Relaxed structures: P-6m2 WN(0001) on P4/mbm KAlF4(102)

8 cells of WN(0001) on 1 of KAlF4(102), with [10-10] along [010]; the film is strained by +2.8% and +1.1% in the plane and −1.3% along its normal. The learned potential PET-MAD placed the film on the substrate, for up to three pairs of terminations. DFT then relaxed up to 6 Å on each side of the interface, with the rest of the substrate held and the rest of the film rigid, and the same atoms of each slab alone.

The interface (14 Al, 56 F, 14 K, 32 N and 32 W atoms), relaxed in r2SCAN+rVV10:
148
Lattice="4.9816 0 0 0 11.6948 0 0 0 44.8" pbc="T T F"
F 2.506 7.703 6.81
K 2.587 10.364 7.308
F 0.122 9.859 7.815
F 1.316 5.594 8.057
Al 2.333 6.966 8.314
F 2.361 0.859 9.072
F 3.429 8.426 9.055
F 3.42 5.987 9.209
F 1.043 7.824 9.216
K 2.47 3.457 9.365
Al 4.943 9.347 9.479
F 1.48 10.289 9.887
F 3.952 10.823 9.895
F 0.035 3.102 10.475
Al 2.482 11.667 10.583
K 0.063 5.689 11.012
F 4.84 8.802 11.13
F 0.979 0.785 11.223
F 3.477 1.306 11.37
F 2.503 5.256 11.815
Al 0.008 2.124 11.956
K 2.466 8.057 12.028
F 2.602 10.762 12.105
F 1.539 2.98 12.487
F 4.016 3.459 12.772
F 0 7.34 13.11
Al 2.491 4.292 13.312
K 0 10.139 13.312
F 0 1.244 13.515
F 0.945 5.097 13.807
F 3.436 5.609 14.122
F 2.491 9.462 14.415
K 2.491 0.566 14.617
Al 0 6.414 14.617
F 2.491 3.366 14.819
F 1.546 7.219 15.112
F 4.037 7.731 15.426
F 0 11.584 15.719
K 0 2.688 15.921
Al 2.491 8.536 15.921
F 0 5.488 16.123
F 0.945 9.341 16.416
F 3.436 9.853 16.731
F 2.491 2.011 17.023
K 2.491 4.81 17.225
Al 0 10.658 17.225
F 2.491 7.61 17.427
F 1.546 11.463 17.72
F 4.037 0.28 18.035
F 0 4.133 18.328
Al 2.491 1.085 18.53
K 0 6.932 18.53
F 0 9.732 18.732
F 0.945 1.89 19.024
F 3.436 2.402 19.339
F 2.491 6.255 19.632
Al 0 3.207 19.834
K 2.491 9.054 19.834
F 2.496 0.174 20.018
F 1.52 4.043 20.386
F 4.028 4.518 20.658
F 0.119 8.441 21.049
K 4.962 11.131 21.086
Al 2.502 5.383 21.194
F 0.005 2.238 21.328
F 0.993 6.203 21.785
F 3.476 6.725 21.916
F 2.384 10.37 21.968
K 2.542 1.823 22.12
Al 4.976 7.539 22.567
F 2.541 4.41 22.676
F 1.461 8.393 23.264
F 3.974 8.92 23.271
Al 2.455 9.882 23.637
F 3.536 11.441 23.838
K 4.973 4.076 23.854
F 0.935 1.595 23.97
F 0.934 10.841 23.954
F 4.849 6.652 24.072
Al 4.838 0.532 24.773
F 3.825 1.864 25.199
F 2.605 9.477 25.319
K 0.098 8.741 25.811
F 0.08 11.423 26.231
N 0.949 1.314 28.377
N 3.437 2.771 28.373
N 0.932 4.233 28.37
N 3.417 5.699 28.38
N 0.92 7.164 28.376
N 3.418 8.622 28.385
N 0.929 10.075 28.394
N 3.426 11.545 28.386
W 4.221 1.307 29.431
W 1.729 2.784 29.446
W 4.214 4.247 29.467
W 1.722 5.704 29.481
W 4.213 7.158 29.492
W 1.725 8.614 29.497
W 4.213 10.076 29.486
W 1.724 11.532 29.457
N 0.877 1.31 31.005
N 3.367 2.775 31.002
N 0.874 4.237 30.995
N 3.363 5.698 31.001
N 0.874 7.159 30.998
N 3.366 8.619 31.005
N 0.874 10.081 31.009
N 3.365 11.543 31.009
W 4.2 1.313 32.355
W 1.708 2.773 32.356
W 4.197 4.234 32.359
W 1.706 5.695 32.362
W 4.197 7.158 32.366
W 1.707 8.621 32.367
W 4.197 10.084 32.366
W 1.707 11.546 32.361
N 0.905 1.312 33.757
N 3.396 2.773 33.757
N 0.905 4.235 33.757
N 3.396 5.697 33.757
N 0.905 7.159 33.757
N 3.396 8.621 33.757
N 0.905 10.083 33.757
N 3.396 11.545 33.757
W 4.231 1.314 35.209
W 1.74 2.776 35.209
W 4.231 4.237 35.209
W 1.74 5.699 35.209
W 4.231 7.161 35.209
W 1.74 8.623 35.209
W 4.231 10.085 35.209
W 1.74 11.547 35.209
N 0.915 1.315 36.551
N 3.406 2.776 36.551
N 0.915 4.238 36.551
N 3.406 5.7 36.551
N 0.915 7.162 36.551
N 3.406 8.624 36.551
N 0.915 10.085 36.551
N 3.406 11.547 36.551
W 4.223 1.317 37.973
W 1.733 2.779 37.973
W 4.223 4.241 37.973
W 1.733 5.703 37.973
W 4.223 7.165 37.973
W 1.733 8.627 37.973
W 4.223 10.088 37.973
W 1.733 11.55 37.973

The strained slab of P-6m2 WN(0001) alone (32 N and 32 W atoms), relaxed in r2SCAN+rVV10:
64
Lattice="4.9816 0 0 0 11.6948 0 0 0 23.04" pbc="T T F"
N 0.911 1.312 6.731
N 3.401 2.774 6.731
N 0.911 4.236 6.731
N 3.402 5.697 6.731
N 0.911 7.159 6.731
N 3.401 8.621 6.731
N 0.911 10.083 6.73
N 3.402 11.545 6.73
W 4.194 1.312 7.82
W 1.703 2.773 7.82
W 4.194 4.235 7.82
W 1.703 5.697 7.82
W 4.194 7.159 7.82
W 1.703 8.621 7.82
W 4.194 10.083 7.82
W 1.703 11.544 7.82
N 0.853 1.311 9.351
N 3.344 2.773 9.351
N 0.853 4.235 9.351
N 3.344 5.697 9.351
N 0.853 7.158 9.351
N 3.344 8.62 9.351
N 0.854 10.082 9.351
N 3.344 11.544 9.351
W 4.176 1.311 10.711
W 1.686 2.773 10.711
W 4.176 4.235 10.711
W 1.686 5.697 10.711
W 4.176 7.158 10.711
W 1.686 8.62 10.711
W 4.176 10.082 10.711
W 1.686 11.544 10.711
N 0.882 1.311 12.106
N 3.373 2.773 12.106
N 0.882 4.235 12.106
N 3.373 5.697 12.106
N 0.882 7.159 12.106
N 3.373 8.62 12.106
N 0.882 10.082 12.106
N 3.373 11.544 12.106
W 4.208 1.313 13.558
W 1.717 2.775 13.558
W 4.208 4.237 13.558
W 1.717 5.699 13.558
W 4.208 7.161 13.558
W 1.717 8.623 13.558
W 4.208 10.085 13.558
W 1.717 11.546 13.558
N 0.892 1.314 14.901
N 3.383 2.776 14.901
N 0.892 4.238 14.901
N 3.383 5.7 14.901
N 0.892 7.161 14.901
N 3.383 8.623 14.901
N 0.892 10.085 14.901
N 3.383 11.547 14.901
W 4.201 1.317 16.323
W 1.71 2.779 16.323
W 4.201 4.241 16.323
W 1.71 5.702 16.323
W 4.201 7.164 16.323
W 1.71 8.626 16.323
W 4.201 10.088 16.323
W 1.71 11.55 16.323

The interface (14 Al, 56 F, 14 K, 32 N and 32 W atoms), relaxed in r2SCAN+rVV10:
148
Lattice="4.9816 0 0 0 11.6948 0 0 0 44.8" pbc="T T F"
F 2.584 7.633 6.77
K 2.305 10.296 7.275
F 4.749 10.098 7.945
Al 2.58 7.006 8.338
F 3.921 5.923 8.374
F 1.109 8.141 8.738
F 2.591 0.802 9.13
F 1.634 5.787 9.099
F 3.484 8.248 9.314
K 2.535 3.392 9.502
Al 0.007 9.356 9.514
F 1.479 10.382 9.847
F 3.963 10.647 10.291
F 0.001 3.138 10.535
Al 2.493 11.66 10.668
K 4.926 5.773 10.91
F 0.202 8.6 11.077
F 0.989 0.874 11.164
F 3.482 1.282 11.481
F 2.484 5.254 11.849
Al 0.011 2.142 12.003
K 2.527 8.019 12.174
F 2.405 10.798 12.22
F 1.547 2.976 12.529
F 4.019 3.463 12.827
F 0 7.34 13.147
Al 2.491 4.292 13.349
K 0 10.139 13.349
F 0 1.244 13.551
F 0.945 5.097 13.844
F 3.436 5.609 14.159
F 2.491 9.462 14.451
K 2.491 0.566 14.653
Al 0 6.414 14.653
F 2.491 3.366 14.856
F 1.546 7.219 15.148
F 4.037 7.731 15.463
F 0 11.584 15.756
K 0 2.688 15.958
Al 2.491 8.536 15.958
F 0 5.488 16.16
F 0.945 9.341 16.453
F 3.436 9.853 16.767
F 2.491 2.011 17.06
K 2.491 4.81 17.262
Al 0 10.658 17.262
F 2.491 7.61 17.464
F 1.546 11.463 17.757
F 4.037 0.28 18.072
F 0 4.133 18.364
Al 2.491 1.085 18.566
K 0 6.932 18.566
F 0 9.732 18.768
F 0.945 1.89 19.061
F 3.436 2.402 19.376
F 2.491 6.255 19.668
Al 0 3.207 19.871
K 2.491 9.054 19.871
F 2.497 0.174 20.054
F 1.519 4.044 20.424
F 4.026 4.518 20.696
F 0.116 8.444 21.086
K 4.957 11.134 21.118
Al 2.5 5.385 21.232
F 0.006 2.238 21.365
F 0.991 6.207 21.822
F 3.474 6.728 21.953
F 2.371 10.372 22.001
K 2.543 1.829 22.159
Al 4.971 7.544 22.604
F 2.539 4.414 22.714
F 1.454 8.399 23.303
F 3.967 8.926 23.304
Al 2.448 9.889 23.671
K 4.973 4.084 23.886
F 3.533 11.445 23.862
F 0.942 1.604 24.013
F 0.928 10.85 23.993
F 4.843 6.659 24.109
Al 4.828 0.547 24.798
F 3.808 1.883 25.194
F 2.599 9.488 25.353
K 0.089 8.761 25.847
F 0.054 11.45 26.265
N 0.905 1.365 28.415
N 3.392 2.823 28.411
N 0.888 4.286 28.408
N 3.373 5.752 28.418
N 0.877 7.216 28.415
N 3.375 8.674 28.423
N 0.887 10.126 28.432
N 3.384 11.597 28.424
W 4.178 1.36 29.468
W 1.685 2.837 29.485
W 4.17 4.299 29.506
W 1.679 5.755 29.519
W 4.169 7.21 29.531
W 1.682 8.666 29.535
W 4.17 10.128 29.522
W 1.68 11.585 29.495
N 0.833 1.363 31.042
N 3.323 2.828 31.04
N 0.83 4.29 31.034
N 3.319 5.751 31.039
N 0.831 7.211 31.037
N 3.323 8.671 31.043
N 0.83 10.133 31.046
N 3.322 11.595 31.047
W 4.156 1.365 32.393
W 1.664 2.825 32.394
W 4.153 4.286 32.397
W 1.662 5.748 32.4
W 4.154 7.21 32.404
W 1.663 8.673 32.405
W 4.153 10.137 32.404
W 1.664 11.599 32.398
N 0.861 1.364 33.795
N 3.352 2.826 33.795
N 0.861 4.288 33.795
N 3.352 5.75 33.795
N 0.861 7.212 33.795
N 3.352 8.673 33.795
N 0.861 10.135 33.795
N 3.352 11.597 33.795
W 4.187 1.366 35.247
W 1.696 2.828 35.247
W 4.187 4.29 35.247
W 1.696 5.752 35.247
W 4.187 7.214 35.247
W 1.696 8.675 35.247
W 4.187 10.137 35.247
W 1.696 11.599 35.247
N 0.871 1.367 36.589
N 3.362 2.829 36.589
N 0.871 4.291 36.589
N 3.362 5.753 36.589
N 0.871 7.214 36.589
N 3.362 8.676 36.589
N 0.871 10.138 36.589
N 3.362 11.6 36.589
W 4.18 1.37 38.011
W 1.689 2.832 38.011
W 4.18 4.294 38.011
W 1.689 5.755 38.011
W 4.18 7.217 38.011
W 1.689 8.679 38.011
W 4.18 10.141 38.011
W 1.689 11.603 38.011

The interface (14 Al, 56 F, 14 K, 32 N and 32 W atoms), relaxed in r2SCAN+rVV10:
148
Lattice="4.9816 0 0 0 11.6948 0 0 0 44.8" pbc="T T F"
F 2.584 7.633 6.533
K 2.305 10.296 7.038
F 4.749 10.098 7.708
F 3.921 5.923 8.137
Al 2.58 7.006 8.102
F 1.109 8.141 8.501
F 2.591 0.802 8.893
F 1.634 5.787 8.863
F 3.484 8.248 9.077
K 2.535 3.392 9.266
Al 0.007 9.356 9.277
F 1.479 10.382 9.61
F 3.963 10.647 10.055
F 0.001 3.138 10.298
Al 2.493 11.66 10.431
K 4.926 5.773 10.673
F 0.202 8.6 10.84
F 0.989 0.874 10.927
F 3.482 1.282 11.244
F 2.484 5.254 11.612
Al 0.011 2.142 11.767
K 2.527 8.019 11.937
F 2.405 10.798 11.984
F 1.547 2.976 12.292
F 4.019 3.463 12.59
F 0 7.34 12.91
Al 2.491 4.292 13.112
K 0 10.139 13.112
F 0 1.244 13.315
F 0.945 5.097 13.607
F 3.436 5.609 13.922
F 2.491 9.462 14.214
K 2.491 0.566 14.417
Al 0 6.414 14.417
F 2.491 3.366 14.619
F 1.546 7.219 14.912
F 4.037 7.731 15.226
F 0 11.584 15.519
K 0 2.688 15.721
Al 2.491 8.536 15.721
F 0 5.488 15.923
F 0.945 9.341 16.216
F 3.436 9.853 16.53
F 2.491 2.011 16.823
K 2.491 4.81 17.025
Al 0 10.658 17.025
F 2.491 7.61 17.227
F 1.546 11.463 17.52
F 4.037 0.28 17.835
F 0 4.133 18.127
Al 2.491 1.085 18.33
K 0 6.932 18.33
F 0 9.732 18.532
F 0.945 1.89 18.824
F 3.436 2.402 19.139
F 2.491 6.255 19.432
Al 0 3.207 19.634
K 2.491 9.054 19.634
F 2.492 0.156 19.817
F 1.52 4.031 20.228
F 4.039 4.524 20.449
F 0.242 8.374 20.641
K 4.908 11.213 20.791
Al 2.525 5.381 20.995
F 4.966 2.213 21.12
F 1.026 6.209 21.589
F 3.496 6.781 21.612
K 2.479 1.852 22.121
F 2.132 10.805 22.068
Al 0.017 7.606 22.201
F 2.607 4.466 22.516
F 3.971 9.109 22.616
F 1.441 8.55 22.924
Al 2.582 9.895 23.482
F 4.775 6.81 23.725
F 3.725 11.327 23.862
F 0.084 1.718 24.123
K 4.963 4.364 24.232
F 1.129 10.777 24.401
F 2.952 9.071 24.93
Al 0.007 0.278 25.046
K 0.458 8.37 25.507
F 1.166 0.901 26.227
F 3.901 11.387 26.266
W 1.267 1.031 28.38
W 3.797 11.284 28.408
W 1.236 3.981 28.5
W 3.673 5.444 28.492
W 1.192 6.833 28.537
W 3.741 2.568 28.551
W 3.73 8.3 28.556
W 1.272 9.75 28.639
N 2.927 0.962 29.822
N 0.524 2.442 29.835
N 2.885 3.991 29.92
N 0.378 5.388 29.905
N 2.887 6.878 29.927
N 0.405 8.279 29.939
N 3.057 9.868 29.892
N 0.427 11.385 29.857
W 3.757 2.444 31.204
W 1.282 9.864 31.191
W 1.275 1.06 31.277
W 1.227 3.976 31.284
W 3.722 5.411 31.288
W 1.236 6.861 31.298
W 3.734 8.325 31.296
W 3.765 11.285 31.288
N 2.934 1.058 32.71
N 0.416 2.501 32.7
N 2.93 3.939 32.727
N 0.419 5.422 32.708
N 2.915 6.884 32.714
N 0.441 8.372 32.734
N 2.906 9.811 32.716
N 0.445 11.255 32.727
W 1.241 1.039 34.116
W 3.732 2.501 34.116
W 1.241 3.963 34.116
W 3.732 5.425 34.116
W 1.241 6.886 34.116
W 3.732 8.348 34.116
W 1.241 9.81 34.116
W 3.732 11.272 34.116
N 2.91 1.039 35.457
N 0.42 2.501 35.457
N 2.91 3.962 35.457
N 0.42 5.424 35.457
N 2.91 6.886 35.457
N 0.42 8.348 35.457
N 2.91 9.81 35.457
N 0.42 11.272 35.457
W 1.263 1.04 37.009
W 3.754 2.502 37.009
W 1.263 3.963 37.009
W 3.754 5.425 37.009
W 1.263 6.887 37.009
W 3.754 8.349 37.009
W 1.263 9.811 37.009
W 3.754 11.273 37.009
N 2.939 1.042 38.11
N 0.448 2.504 38.11
N 2.939 3.966 38.11
N 0.448 5.428 38.11
N 2.939 6.89 38.11
N 0.448 8.352 38.11
N 2.939 9.814 38.11
N 0.448 11.275 38.11

The strained slab of P-6m2 WN(0001) alone (32 N and 32 W atoms), relaxed in r2SCAN+rVV10:
64
Lattice="4.9816 0 0 0 11.6948 0 0 0 23.04" pbc="T T F"
W 1.235 1.083 6.726
W 3.726 2.547 6.726
W 1.235 4.006 6.726
W 3.727 5.47 6.726
W 1.236 6.93 6.726
W 3.726 8.394 6.726
W 1.236 9.854 6.726
W 3.726 11.318 6.726
N 2.93 1.085 8.105
N 0.44 2.547 8.105
N 2.93 4.008 8.105
N 0.44 5.47 8.105
N 2.931 6.932 8.105
N 0.44 8.394 8.105
N 2.93 9.855 8.105
N 0.44 11.317 8.105
W 1.246 1.085 9.489
W 3.737 2.545 9.489
W 1.246 4.008 9.488
W 3.737 5.469 9.488
W 1.246 6.932 9.489
W 3.737 8.393 9.489
W 1.246 9.856 9.489
W 3.737 11.316 9.488
N 2.918 1.084 10.931
N 0.428 2.546 10.931
N 2.918 4.008 10.931
N 0.428 5.47 10.931
N 2.918 6.931 10.931
N 0.428 8.393 10.93
N 2.918 9.855 10.931
N 0.428 11.317 10.931
W 1.236 1.084 12.332
W 3.727 2.546 12.332
W 1.236 4.007 12.332
W 3.727 5.469 12.332
W 1.236 6.931 12.332
W 3.727 8.393 12.332
W 1.236 9.855 12.332
W 3.727 11.317 12.332
N 2.906 1.083 13.673
N 0.415 2.545 13.673
N 2.906 4.007 13.673
N 0.415 5.469 13.673
N 2.906 6.931 13.673
N 0.415 8.393 13.673
N 2.906 9.854 13.673
N 0.415 11.316 13.673
W 1.259 1.085 15.225
W 3.749 2.546 15.225
W 1.259 4.008 15.225
W 3.749 5.47 15.225
W 1.259 6.932 15.225
W 3.749 8.394 15.225
W 1.259 9.856 15.225
W 3.749 11.317 15.225
N 2.934 1.087 16.326
N 0.444 2.549 16.326
N 2.934 4.011 16.326
N 0.444 5.473 16.326
N 2.934 6.935 16.326
N 0.444 8.396 16.326
N 2.934 9.858 16.326
N 0.444 11.32 16.326
